Relaxed surfaces of Sr3Sn2S7 (Pbam)

Miller indices refer to the conventional cell with roughly a = 11.5 Å, b = 12.9 Å, c = 4.0 Å. A slab's termination, or an adsorbate's site, needn't be the most stable one. Unless it was free, the lattice is the bulk crystal's, which may come from another functional.

A (100) slab (14 S, 4 Sn and 6 Sr atoms), relaxed in r2SCAN+rVV10 with the first 10 atoms held:
24
Lattice="3.9864 0 0 0 12.7598 0 0 0 29.1957" pbc="T T F"
S 1.993 10.517 12.686
Sr 0 8.313 13.059
S 0 3.791 13.429
S 1.993 0.886 14.064
Sn 1.993 5.05 14.214
Sn 1.993 11.43 14.982
S 1.993 7.266 15.132
S 0 10.171 15.767
Sr 0 1.933 16.137
S 1.993 4.138 16.51
S 0 2.697 7.761
Sn 1.993 1.59 8.799
S 1.993 12.105 9.365
Sr 0 4.612 10.587
S 1.993 2.512 11.011
Sr 0 12.752 11.7
S 1.993 6.386 11.764
S 1.993 0.006 17.431
Sr 0 6.372 17.495
S 1.993 8.892 18.185
Sr 0 10.992 18.608
S 1.993 5.725 19.831
Sn 1.993 7.97 20.397
S 0 9.077 21.435

A (100) slab (28 S, 8 Sn and 12 Sr atoms), relaxed in r2SCAN+rVV10 with the first 16 atoms held:
48
Lattice="7.9728 0 0 0 12.7598 0 0 0 26.8583" pbc="T T F"
S 0 10.171 11.733
S 3.986 10.171 11.733
Sr 0 1.933 12.104
Sr 3.986 1.933 12.104
S 1.993 4.138 12.477
S 5.98 4.138 12.477
S 1.993 0 13.429
S 5.98 0 13.429
Sr 0 6.38 13.429
Sr 3.986 6.38 13.429
S 1.993 8.622 14.382
S 5.98 8.622 14.382
Sr 0 10.826 14.755
Sr 3.986 10.826 14.755
S 0 2.588 15.125
S 3.986 2.588 15.125
S 2.039 6.447 7.949
Sr 0.045 12.696 8.174
S 6.086 10.337 8.441
S 1.949 10.597 8.709
Sr 3.845 8.438 9.145
Sr 0.172 8.337 9.211
S 3.998 3.691 9.303
S 7.958 3.733 9.266
Sn 2.028 5.136 10.048
S 6.002 0.767 10.079
S 1.958 1.001 10.059
Sn 5.968 4.731 10.187
S 5.954 7.076 10.681
Sn 5.962 11.234 10.716
Sn 2.002 11.578 11.063
S 2.021 7.28 11.288
S 6.008 5.479 15.57
Sn 5.988 1.182 15.795
Sn 1.976 1.526 16.142
S 1.968 5.683 16.178
Sn 1.981 8.029 16.672
Sn 6.014 7.624 16.81
S 5.945 11.759 16.799
S 2.015 11.993 16.78
Sr 4.158 4.423 17.648
S 3.972 9.026 17.592
S 0.011 9.068 17.555
Sr 7.831 4.322 17.713
S 5.936 2.163 18.149
S 2.1 2.423 18.417
Sr 4.031 0.064 18.685
S 6.025 6.312 18.91

A (010) slab (14 S, 4 Sn and 6 Sr atoms), relaxed in r2SCAN+rVV10 with the first 10 atoms held:
24
Lattice="3.9864 0 0 0 11.4583 0 0 0 26.9569" pbc="T T F"
S 1.993 8.06 11.174
Sn 1.993 2.48 11.619
Sr 0 10.133 12.222
S 1.993 4.777 12.531
S 0 1.696 12.877
S 0 7.425 14.08
S 1.993 10.506 14.426
Sr 0 4.404 14.735
Sn 1.993 8.21 15.338
S 1.993 2.331 15.783
S 0 9.791 7.896
S 1.993 6.371 8.032
Sr 0 1.179 8.799
Sn 1.993 8.551 8.803
S 1.993 3.327 9.317
Sr 0 5.71 10.283
S 1.993 0.096 10.512
S 1.993 5.825 16.445
Sr 0 11.439 16.674
S 1.993 9.057 17.64
Sn 1.993 2.822 18.154
Sr 0 6.908 18.157
S 1.993 0.642 18.925
S 0 4.062 19.061

A (201) slab (56 S, 16 Sn and 24 Sr atoms), relaxed in r2SCAN+rVV10 with the first 34 atoms held:
96
Lattice="12.7598 0 0 0 13.9591 0 0 0 28.4888" pbc="T T F"
S 11.874 1.502 12.303
S 7.266 8.482 12.303
Sn 7.71 1.379 12.389
Sn 11.43 8.359 12.389
Sr 0 4.554 12.608
Sr 6.38 11.533 12.608
Sn 1.33 0.749 12.828
Sn 5.05 7.728 12.828
S 5.494 0.626 12.913
S 0.886 7.605 12.913
Sr 4.447 3.466 13.365
Sr 1.933 10.445 13.365
S 8.968 3.162 13.577
S 10.171 10.141 13.577
S 10.517 6.474 13.7
S 8.622 13.454 13.7
S 6.38 5.692 14.244
S 0 12.672 14.244
S 2.242 4.91 14.788
S 4.138 11.89 14.788
S 2.588 1.243 14.912
S 3.791 8.223 14.912
Sr 10.826 0.939 15.123
Sr 8.313 7.919 15.123
S 11.874 3.779 15.576
S 7.266 10.759 15.576
Sn 7.71 3.656 15.661
Sn 11.43 10.636 15.661
Sr 0 6.831 15.881
Sr 6.38 13.81 15.881
Sn 1.33 3.025 16.1
Sn 5.05 10.005 16.1
S 5.494 2.902 16.185
S 0.886 9.882 16.185
S 7.445 0.515 7.098
S 2.391 0.735 8.035
S 4.066 7.756 8.07
S 1.765 10.622 8.136
S 4.543 3.669 8.153
Sr 7.508 3.166 8.434
Sr 11.566 10.551 8.461
S 7.321 6.275 9.037
Sn 7.71 13.124 8.974
Sn 4.959 5.798 9.052
Sn 1.531 12.773 9.087
S 11.928 13.33 9.1
Sr 0.19 2.152 9.428
Sr 6.284 9.268 9.414
S 8.872 11.032 9.447
S 0.756 5.456 9.514
Sn 11.238 5.818 9.469
S 5.62 12.342 9.827
S 10.199 3.781 9.852
Sr 4.419 1.192 10.075
S 10.219 7.843 10.057
Sr 2.059 8.267 10.111
S 9.008 0.77 10.373
S 6.492 3.204 11.105
S 12.574 10.186 11.094
S 3.996 5.962 11.45
S 2.232 2.686 11.523
S 2.419 12.929 11.484
S 4.157 9.677 11.572
Sr 8.139 5.561 11.822
Sr 10.816 12.601 11.795
Sr 4.436 5.763 16.694
Sr 1.759 12.803 16.667
S 10.537 8.687 16.916
S 8.612 1.718 16.965
S 8.799 5.435 17.005
S 10.376 12.402 17.039
S 0.112 1.201 17.384
S 6.194 8.178 17.395
S 2.628 3.635 18.115
Sr 10.799 3.213 18.414
Sr 8.439 10.097 18.378
S 3.839 10.521 18.432
S 3.819 0.624 18.637
S 12 6.022 18.662
S 2.492 7.332 19.041
Sn 4.858 12.546 19.02
S 7.136 12.907 18.974
Sr 6.57 2.253 19.061
Sr 12.664 9.096 19.075
S 5.548 5.034 19.388
Sn 7.911 5.591 19.402
Sn 11.339 12.566 19.437
Sn 1.331 5.24 19.515
S 0.941 12.089 19.452
Sr 5.186 7.813 20.028
Sr 1.128 1.238 20.054
S 10.923 0.736 20.336
S 8.145 7.742 20.353
S 10.446 10.607 20.419
S 8.77 3.67 20.454
S 1.065 3.89 21.39

A (110) slab (28 S, 8 Sn and 12 Sr atoms), relaxed in r2SCAN+rVV10 with the first 21 atoms held:
48
Lattice="3.9864 0 0 0 17.1495 0 0 0 31.4707" pbc="T T F"
Sr 0 12.036 12.011
S 1.993 6.624 12.233
S 1.993 17.129 12.352
Sn 1.993 8.837 13.332
S 0 14.543 13.821
Sr 0 5.233 13.983
S 1.993 2.909 14.289
S 1.993 11.484 14.289
Sr 0 0.585 14.594
S 0 8.425 14.756
Sn 1.993 14.131 15.245
S 1.993 5.839 16.225
S 1.993 16.343 16.344
Sr 0 10.931 16.566
Sn 1.993 3.576 17.023
S 0 2.116 17.28
S 1.993 13.095 17.409
S 1.993 9.042 17.762
Sr 0 6.737 18.551
Sr 0 15.311 18.551
S 1.993 4.432 19.341
S 1.993 15.369 7.734
S 1.993 7.456 7.879
Sr 0 3.487 8.409
S 0 11.768 8.497
S 1.993 5.538 8.703
Sn 1.993 13.243 8.687
S 1.993 1.517 9.215
Sr 0 16.23 9.916
Sr 0 7.622 10.039
S 1.993 13.973 10.991
S 1.993 9.88 11.153
S 0 3.727 11.357
Sn 1.993 2.257 11.645
S 0 11.36 19.745
S 1.993 0.287 19.77
Sn 1.993 9.919 20.088
Sr 0 2.566 20.558
S 1.993 7.582 20.824
S 1.993 14.239 20.813
Sn 1.993 16.51 22.02
Sr 0 12.822 22.334
S 1.993 1.931 22.657
S 1.993 10.488 22.749
Sr 0 8.173 22.83
S 0 5.181 23.111
S 0 15.883 23.397
Sn 1.993 3.907 24.298
